Relaxed point defects in SiTi2Os3 (Cmmm)

Each is one defect in a periodic cell, named by the atoms that it adds and removes. Nearby atoms may have rearranged, and its site needn't be the most stable one. Unless it was free, the lattice is the bulk crystal's, which may come from another functional.

One interstitial H atom (HOs21Si7Ti14), relaxed in PBEsol with the lattice free:
43
Lattice="-8.5257 0.0224 3.0393 -2.1159 -6.3897 6.0756 -2.149 6.4011 6.0759" pbc="T T T"
Os -2.134 -0.009 1.506
Ti -2.138 -2.113 3.034
Si -4.278 -0.027 3.015
Ti -2.125 2.092 3.026
Os -4.276 -2.087 4.549
Os -2.113 -0.015 4.548
Os -2.134 -4.305 4.555
Os -6.413 0.004 4.559
Os -4.197 1.965 4.553
H -5.353 3.203 4.556
Os -2.166 4.287 4.56
Ti -4.266 -4.285 6.073
Ti -6.408 -2.103 6.075
Ti -2.166 -2.099 6.062
Si -8.533 0.009 6.069
Si -4.281 -0.024 6.096
Ti -6.428 2.114 6.083
Ti -4.275 4.291 6.085
Si -2.164 6.393 6.074
Os -6.394 -4.308 7.603
Os -8.534 -2.076 7.601
Os -4.288 -2.093 7.597
Os -6.411 0.008 7.594
Os -8.533 2.11 7.59
Os -4.287 2.093 7.586
Os -6.427 4.325 7.584
Ti -8.546 -4.274 9.102
Ti -6.393 -2.098 9.104
Si -8.54 0.04 9.091
Si -4.288 0.007 9.118
Ti -10.655 2.115 9.125
Ti -6.413 2.12 9.112
Ti -8.555 4.302 9.114
Os -10.655 -4.27 10.627
Os -8.624 -1.948 10.634
Os -10.708 0.032 10.64
Os -6.408 0.012 10.629
Os -8.545 2.104 10.638
Os -10.687 4.322 10.632
Ti -10.697 -2.075 12.161
Si -8.543 0.044 12.172
Ti -10.683 2.13 12.153
Os -10.687 0.026 13.681
